Relaxed structures: Pmc21 InGaN2(100) [wurtzite (11-20)] on I-42d ZnSnP2(100)

2 cells of InGaN2(100) on 1 of ZnSnP2(100), with [001] along [010]; the film is strained by +3.3% and −3.5% in the plane and +0.6% along its normal. The learned potential PET-MAD placed the film on the substrate, for up to three pairs of terminations. DFT then relaxed up to 6 Å on each side of the interface, with the rest of the substrate held and the rest of the film rigid, and the same atoms of each slab alone.

The interface (28 Ga, 28 In, 56 N, 32 P, 16 Sn and 16 Zn atoms), relaxed in r2SCAN+rVV10:
176
Lattice="5.6306 0 0 0 11.2849 0 0 0 60.48" pbc="T T F"
P 3.415 9.414 7.426
P 1.908 7.796 7.455
Sn 2.365 0.152 8.84
Sn 5.529 8.641 8.877
Zn 2.511 6.189 9.051
Zn 0.534 2.205 9.319
P 1.469 4.253 10.07
P 4.263 1.264 10.254
P 4.208 7.052 10.346
P 1.33 9.898 10.546
Sn 2.878 2.81 11.683
Sn 0.032 5.601 11.724
Zn 2.808 8.47 11.704
Zn 5.595 11.284 11.771
P 4.223 9.874 13.007
P 1.285 1.411 13.13
P 1.531 7.053 13.13
P 4.223 4.232 13.253
Sn 2.815 0 14.538
Zn 0 2.821 14.538
Zn 2.815 5.642 14.538
Sn 0 8.464 14.538
P 1.408 4.232 15.822
P 4.346 1.411 15.945
P 4.1 7.053 15.945
P 1.408 9.874 16.068
Zn 0 0 17.353
Sn 2.815 2.821 17.353
Sn 0 5.642 17.353
Zn 2.815 8.464 17.353
P 4.223 9.874 18.637
P 1.285 1.411 18.761
P 1.531 7.053 18.761
P 4.223 4.232 18.884
Sn 2.815 0 20.168
Zn 0 2.821 20.168
Zn 2.815 5.642 20.168
Sn 0 8.464 20.168
P 1.408 4.232 21.453
P 4.346 1.411 21.576
P 4.1 7.053 21.576
P 1.408 9.874 21.699
Zn 0 0 22.983
Sn 2.815 2.821 22.983
Sn 0 5.642 22.983
Zn 2.815 8.464 22.983
P 4.223 9.874 24.268
P 1.221 1.462 24.397
P 4.099 4.36 24.489
P 1.49 7.1 24.453
Zn 5.511 2.993 25.701
Sn 2.788 11.251 25.699
Sn 5.553 8.471 25.91
Zn 2.785 5.744 25.967
P 4.195 1.524 27.004
P 1.173 4.42 27.078
P 1.522 9.828 27.348
P 4.126 7.086 27.534
Zn 0.203 0.359 28.076
Sn 2.128 2.417 28.19
Sn 0.567 6.206 28.875
Zn 2.649 8.291 29.012
P 3.322 3.465 30.129
P 0.395 10.83 30.173
In 2.838 0.362 31.038
In 0.081 2.595 30.981
In 3.232 6.034 31.052
N 5.412 6.228 31.074
N 2.604 8.129 31.101
In 0.398 8.345 31.115
N 2.415 2.572 31.345
N 5.146 0.448 31.369
N 5.085 3.551 32.826
N 2.296 5.195 32.834
Ga 0.339 5.307 32.784
Ga 3.132 9.009 32.812
N 5.085 9.131 32.896
N 2.224 10.763 32.896
Ga 3.106 3.449 32.989
Ga 0.251 10.877 33.031
In 3.126 0.504 34.529
In 0.318 2.559 34.512
N 5.343 6.087 34.515
In 3.156 6.174 34.53
N 2.522 8.213 34.536
N 5.304 0.513 34.611
N 2.501 2.556 34.589
In 0.341 8.13 34.552
Ga 3.13 3.421 36.222
N 5.1 3.514 36.221
N 2.286 5.17 36.223
Ga 0.317 5.262 36.222
Ga 3.13 9.063 36.222
N 5.1 9.157 36.221
N 2.286 10.813 36.223
Ga 0.317 10.905 36.222
In 3.144 0.529 37.903
N 5.336 0.464 37.901
In 0.328 2.512 37.902
N 2.519 2.577 37.903
N 5.336 6.106 37.901
In 3.144 6.172 37.903
In 0.328 8.155 37.902
N 2.519 8.219 37.903
Ga 3.13 3.421 39.583
N 5.1 3.514 39.582
N 2.286 5.17 39.583
Ga 0.317 5.262 39.582
Ga 3.13 9.063 39.583
N 5.1 9.157 39.582
N 2.286 10.813 39.583
Ga 0.317 10.905 39.582
In 3.144 0.529 41.263
N 5.336 0.464 41.261
In 0.328 2.512 41.262
N 2.519 2.577 41.264
N 5.336 6.106 41.261
In 3.144 6.172 41.263
In 0.328 8.155 41.262
N 2.519 8.219 41.264
Ga 3.13 3.421 42.943
N 5.1 3.514 42.942
N 2.286 5.17 42.944
Ga 0.317 5.262 42.943
Ga 3.13 9.063 42.943
N 5.1 9.157 42.942
N 2.286 10.813 42.944
Ga 0.317 10.905 42.943
In 3.144 0.529 44.624
N 5.336 0.464 44.622
In 0.328 2.512 44.622
N 2.519 2.577 44.624
N 5.336 6.106 44.622
In 3.144 6.172 44.624
In 0.328 8.155 44.622
N 2.519 8.219 44.624
Ga 3.13 3.421 46.304
N 5.1 3.514 46.302
N 2.286 5.17 46.304
Ga 0.317 5.262 46.303
Ga 3.13 9.063 46.304
N 5.1 9.157 46.302
N 2.286 10.813 46.304
Ga 0.317 10.905 46.303
In 3.144 0.529 47.984
N 5.336 0.464 47.982
In 0.328 2.512 47.983
N 2.519 2.577 47.984
N 5.336 6.106 47.982
In 3.144 6.172 47.984
In 0.328 8.155 47.983
N 2.519 8.219 47.984
Ga 3.133 3.443 49.63
Ga 0.319 5.242 49.63
Ga 3.133 9.085 49.63
Ga 0.319 10.885 49.63
N 5.105 3.493 49.676
N 2.29 5.193 49.678
N 5.105 9.135 49.676
N 2.29 10.835 49.678
N 5.312 0.455 51.308
N 2.494 2.587 51.308
N 5.312 6.098 51.308
N 2.494 8.229 51.308
In 3.12 0.567 51.411
In 0.304 2.476 51.41
In 3.12 6.209 51.411
In 0.304 8.118 51.41
Ga 3.222 3.649 52.747
Ga 0.409 5.035 52.747
Ga 3.222 9.292 52.747
Ga 0.409 10.678 52.747
N 5.034 3.508 53.056
N 2.221 5.178 53.059
N 5.034 9.15 53.056
N 2.221 10.821 53.059

The strained slab of Pmc21 InGaN2(100) [wurtzite (11-20)] alone (28 Ga, 28 In and 56 N atoms), relaxed in r2SCAN+rVV10:
112
Lattice="5.6306 0 0 0 11.2849 0 0 0 35.84" pbc="T T F"
N 5.323 0.461 7.007
N 2.508 2.581 7.008
N 5.323 6.104 7.007
N 2.508 8.223 7.008
In 3.264 0.639 7.09
In 0.448 2.404 7.09
In 3.264 6.281 7.09
In 0.448 8.046 7.09
Ga 3.115 3.421 8.636
N 5.087 3.518 8.615
N 2.271 5.167 8.616
Ga 0.3 5.264 8.635
Ga 3.115 9.063 8.636
N 5.087 9.161 8.615
N 2.272 10.809 8.616
Ga 0.3 10.907 8.635
In 3.139 0.523 10.329
N 5.33 0.464 10.343
In 0.323 2.52 10.329
N 2.514 2.578 10.344
N 5.33 6.106 10.343
In 3.139 6.165 10.329
In 0.323 8.162 10.329
N 2.514 8.221 10.344
Ga 3.121 3.422 12.006
N 5.092 3.515 12.005
N 2.278 5.171 12.006
Ga 0.308 5.263 12.005
Ga 3.121 9.064 12.006
N 5.092 9.157 12.005
N 2.278 10.813 12.006
Ga 0.308 10.905 12.005
In 3.136 0.53 13.687
N 5.327 0.465 13.685
In 0.32 2.513 13.685
N 2.511 2.577 13.687
N 5.327 6.107 13.685
In 3.136 6.172 13.687
In 0.32 8.155 13.685
N 2.511 8.22 13.687
Ga 3.121 3.422 15.366
N 5.092 3.515 15.365
N 2.278 5.171 15.367
Ga 0.308 5.263 15.366
Ga 3.121 9.064 15.366
N 5.092 9.157 15.365
N 2.278 10.813 15.367
Ga 0.308 10.905 15.366
In 3.136 0.53 17.047
N 5.327 0.465 17.045
In 0.32 2.513 17.046
N 2.511 2.577 17.047
N 5.327 6.107 17.045
In 3.136 6.172 17.047
In 0.32 8.155 17.046
N 2.511 8.22 17.047
Ga 3.121 3.422 18.727
N 5.092 3.515 18.726
N 2.278 5.171 18.727
Ga 0.308 5.263 18.726
Ga 3.121 9.064 18.727
N 5.092 9.157 18.726
N 2.278 10.813 18.727
Ga 0.308 10.905 18.726
In 3.136 0.53 20.407
N 5.327 0.465 20.405
In 0.32 2.513 20.406
N 2.511 2.577 20.407
N 5.327 6.107 20.405
In 3.136 6.172 20.407
In 0.32 8.155 20.406
N 2.511 8.22 20.407
Ga 3.121 3.422 22.087
N 5.092 3.515 22.086
N 2.278 5.171 22.088
Ga 0.308 5.263 22.087
Ga 3.121 9.064 22.087
N 5.092 9.157 22.086
N 2.278 10.813 22.088
Ga 0.308 10.905 22.087
In 3.136 0.53 23.768
N 5.327 0.465 23.766
In 0.32 2.513 23.766
N 2.511 2.577 23.768
N 5.327 6.107 23.766
In 3.136 6.172 23.768
In 0.32 8.155 23.766
N 2.511 8.22 23.768
Ga 3.125 3.443 25.413
Ga 0.31 5.243 25.413
Ga 3.125 9.086 25.413
Ga 0.31 10.885 25.413
N 5.096 3.493 25.459
N 2.282 5.193 25.462
N 5.096 9.136 25.459
N 2.282 10.836 25.462
N 5.304 0.456 27.091
N 2.486 2.588 27.092
N 5.304 6.098 27.091
N 2.486 8.23 27.092
In 3.111 0.568 27.195
In 0.296 2.477 27.194
In 3.111 6.21 27.195
In 0.296 8.119 27.194
Ga 3.213 3.65 28.531
Ga 0.401 5.036 28.531
Ga 3.213 9.292 28.531
Ga 0.401 10.678 28.531
N 5.026 3.508 28.839
N 2.212 5.179 28.842
N 5.026 9.151 28.839
N 2.212 10.821 28.842

The interface (28 Ga, 28 In, 56 N, 32 P, 16 Sn and 16 Zn atoms), relaxed in r2SCAN+rVV10:
176
Lattice="5.6306 0 0 0 11.2849 0 0 0 60.48" pbc="T T F"
P 1.908 7.796 7.68
P 3.415 9.414 7.651
Sn 2.365 0.152 9.065
Sn 5.529 8.641 9.103
Zn 2.511 6.189 9.277
Zn 0.534 2.205 9.544
P 1.469 4.253 10.295
P 4.263 1.264 10.48
P 4.208 7.052 10.571
P 1.33 9.898 10.771
Sn 2.878 2.81 11.908
Sn 0.032 5.601 11.95
Zn 2.808 8.47 11.929
Zn 5.595 11.284 11.997
P 4.223 9.874 13.232
P 1.285 1.411 13.355
P 1.531 7.053 13.355
P 4.223 4.232 13.478
Sn 2.815 0 14.763
Zn 0 2.821 14.763
Zn 2.815 5.642 14.763
Sn 0 8.464 14.763
P 1.408 4.232 16.048
P 4.346 1.411 16.171
P 4.1 7.053 16.171
P 1.408 9.874 16.294
Zn 0 0 17.578
Sn 2.815 2.821 17.578
Sn 0 5.642 17.578
Zn 2.815 8.464 17.578
P 4.223 9.874 18.863
P 1.285 1.411 18.986
P 1.531 7.053 18.986
P 4.223 4.232 19.109
Sn 2.815 0 20.393
Zn 0 2.821 20.393
Zn 2.815 5.642 20.393
Sn 0 8.464 20.393
P 1.408 4.232 21.678
P 4.346 1.411 21.801
P 4.1 7.053 21.801
P 1.408 9.874 21.924
Zn 0 0 23.209
Sn 2.815 2.821 23.209
Sn 0 5.642 23.209
Zn 2.815 8.464 23.209
P 4.223 9.874 24.493
P 1.311 1.374 24.578
P 4.205 4.261 24.723
P 1.471 7.138 24.672
Zn 5.606 2.764 25.882
Zn 2.903 5.786 26.003
Sn 2.755 11.205 26.033
Sn 5.505 8.486 26.162
P 1.37 4.293 26.975
P 4.44 1.27 27.31
P 4.062 7.059 27.713
P 1.267 9.972 27.703
Sn 2.878 2.899 28.282
Sn 0.688 5.9 28.815
Zn 2.288 8.201 28.931
Zn 5.359 0.089 29.158
P 4.546 4.211 29.716
P 1.706 1.401 29.933
N 1.708 8.817 30.823
N 4.52 10.421 30.777
N 3.878 5.118 30.939
Ga 5.339 2.559 31.076
N 1.63 2.758 31.123
Ga 2.025 4.789 31.078
Ga 5.431 8.791 31.141
Ga 2.571 10.579 31.051
In 2.441 7.691 32.539
In 5.118 5.721 32.602
N 4.65 7.825 32.63
In 5.337 11.277 32.684
N 4.672 2.034 32.783
N 1.657 5.664 32.778
N 1.887 11.223 32.786
In 2.531 1.973 32.868
N 4.368 4.708 34.336
N 1.617 8.616 34.322
Ga 5.259 2.976 34.422
N 1.577 3.053 34.407
Ga 2.395 4.804 34.391
Ga 5.279 8.568 34.395
N 4.437 10.313 34.36
Ga 2.464 10.357 34.426
In 5.266 0.039 36.06
In 2.45 2.023 36.058
N 4.641 2.087 36.06
N 1.827 5.617 36.058
In 5.266 5.682 36.06
In 2.45 7.665 36.058
N 4.641 7.729 36.06
N 1.827 11.259 36.058
Ga 5.252 2.931 37.74
N 1.591 3.024 37.738
N 4.408 4.68 37.74
Ga 2.439 4.773 37.739
Ga 5.252 8.574 37.74
N 1.591 8.667 37.738
N 4.408 10.323 37.74
Ga 2.439 10.415 37.739
In 5.266 0.039 39.42
In 2.45 2.023 39.419
N 4.641 2.087 39.42
N 1.827 5.617 39.418
In 5.266 5.682 39.42
In 2.45 7.665 39.419
N 4.641 7.729 39.42
N 1.827 11.259 39.418
Ga 5.252 2.931 41.1
N 1.591 3.024 41.099
N 4.408 4.68 41.101
Ga 2.439 4.773 41.1
Ga 5.252 8.574 41.1
N 1.591 8.667 41.099
N 4.408 10.323 41.101
Ga 2.439 10.415 41.1
In 5.266 0.039 42.781
In 2.45 2.023 42.779
N 4.641 2.087 42.781
N 1.827 5.617 42.779
In 5.266 5.682 42.781
In 2.45 7.665 42.779
N 4.641 7.729 42.781
N 1.827 11.259 42.779
Ga 5.252 2.931 44.46
N 1.591 3.024 44.459
N 4.408 4.68 44.461
Ga 2.439 4.773 44.46
Ga 5.252 8.574 44.46
N 1.591 8.667 44.459
N 4.408 10.323 44.461
Ga 2.439 10.415 44.46
In 5.266 0.039 46.141
In 2.45 2.023 46.14
N 4.641 2.087 46.141
N 1.827 5.617 46.139
In 5.266 5.682 46.141
In 2.45 7.665 46.14
N 4.641 7.729 46.141
N 1.827 11.259 46.139
Ga 5.252 2.931 47.821
N 1.591 3.024 47.82
N 4.408 4.68 47.822
Ga 2.439 4.773 47.821
Ga 5.252 8.574 47.821
N 1.591 8.667 47.82
N 4.408 10.323 47.822
Ga 2.439 10.415 47.821
In 5.271 0.037 49.49
In 2.455 2.025 49.489
N 4.649 2.094 49.493
N 1.834 5.611 49.491
In 5.271 5.68 49.49
In 2.455 7.667 49.489
N 4.649 7.736 49.493
N 1.834 11.254 49.491
Ga 5.246 2.937 51.196
N 1.588 3.023 51.207
N 4.403 4.684 51.208
Ga 2.431 4.77 51.196
Ga 5.246 8.58 51.196
N 1.588 8.665 51.207
N 4.403 10.326 51.208
Ga 2.431 10.412 51.196
In 5.4 0.171 52.715
In 2.587 1.892 52.712
In 5.4 5.813 52.715
In 2.587 7.534 52.712
N 4.635 2.104 52.829
N 1.819 5.603 52.828
N 4.635 7.747 52.829
N 1.819 11.245 52.828

The strained slab of Pmc21 InGaN2(100) [wurtzite (11-20)] alone (28 Ga, 28 In and 56 N atoms), relaxed in r2SCAN+rVV10:
112
Lattice="5.6306 0 0 0 11.2849 0 0 0 35.84" pbc="T T F"
N 1.507 3.025 7.002
N 4.323 4.691 7.002
N 1.507 8.668 7.002
N 4.323 10.334 7.002
Ga 5.326 3.165 7.314
Ga 2.511 4.552 7.313
Ga 5.326 8.807 7.314
Ga 2.511 10.194 7.313
In 5.218 0.081 8.647
In 2.402 1.993 8.647
In 5.218 5.723 8.647
In 2.402 7.635 8.647
N 4.585 2.099 8.753
N 1.769 5.617 8.752
N 4.585 7.742 8.753
N 1.769 11.259 8.752
N 1.565 3.009 10.38
Ga 5.224 2.96 10.426
N 4.381 4.708 10.381
Ga 2.409 4.756 10.425
Ga 5.225 8.602 10.426
N 1.565 8.651 10.38
Ga 2.409 10.399 10.425
N 4.381 10.35 10.381
In 5.233 0.046 12.074
In 2.417 2.029 12.072
N 4.608 2.093 12.074
N 1.794 5.623 12.072
In 5.233 5.688 12.074
In 2.417 7.671 12.072
N 4.608 7.736 12.074
N 1.794 11.265 12.072
Ga 5.219 2.938 13.753
N 1.558 3.031 13.752
N 4.375 4.687 13.754
Ga 2.406 4.779 13.753
Ga 5.219 8.58 13.753
N 1.558 8.673 13.752
N 4.375 10.329 13.754
Ga 2.406 10.421 13.753
In 5.233 0.046 15.434
In 2.417 2.029 15.433
N 4.608 2.093 15.434
N 1.794 5.623 15.432
In 5.233 5.688 15.434
In 2.417 7.671 15.433
N 4.608 7.736 15.434
N 1.794 11.265 15.432
Ga 5.219 2.938 17.114
N 1.558 3.031 17.113
N 4.375 4.687 17.114
Ga 2.406 4.779 17.113
Ga 5.219 8.58 17.114
N 1.558 8.673 17.113
N 4.375 10.329 17.114
Ga 2.406 10.421 17.113
In 5.233 0.046 18.795
In 2.417 2.029 18.793
N 4.608 2.093 18.795
N 1.794 5.623 18.793
In 5.233 5.688 18.795
In 2.417 7.671 18.793
N 4.608 7.736 18.795
N 1.794 11.265 18.793
Ga 5.219 2.938 20.474
N 1.558 3.031 20.473
N 4.375 4.687 20.475
Ga 2.406 4.779 20.474
Ga 5.219 8.58 20.474
N 1.558 8.673 20.473
N 4.375 10.329 20.475
Ga 2.406 10.421 20.474
In 5.233 0.046 22.155
In 2.417 2.029 22.154
N 4.608 2.093 22.155
N 1.794 5.623 22.153
In 5.233 5.688 22.155
In 2.417 7.671 22.154
N 4.608 7.736 22.155
N 1.794 11.265 22.153
Ga 5.219 2.938 23.835
N 1.558 3.031 23.834
N 4.375 4.687 23.835
Ga 2.406 4.779 23.834
Ga 5.219 8.58 23.835
N 1.558 8.673 23.834
N 4.375 10.329 23.835
Ga 2.406 10.421 23.834
In 5.238 0.043 25.504
In 2.422 2.031 25.502
N 4.616 2.1 25.507
N 1.801 5.618 25.505
In 5.238 5.686 25.504
In 2.422 7.673 25.502
N 4.616 7.742 25.507
N 1.801 11.26 25.505
Ga 5.213 2.943 27.21
N 1.555 3.029 27.221
N 4.37 4.69 27.222
Ga 2.398 4.776 27.21
Ga 5.213 8.586 27.21
N 1.555 8.671 27.221
N 4.37 10.332 27.222
Ga 2.398 10.419 27.21
In 5.367 0.177 28.728
In 2.554 1.898 28.726
In 5.367 5.82 28.728
In 2.554 7.54 28.726
N 4.602 2.111 28.843
N 1.786 5.609 28.842
N 4.602 7.753 28.843
N 1.786 11.251 28.842
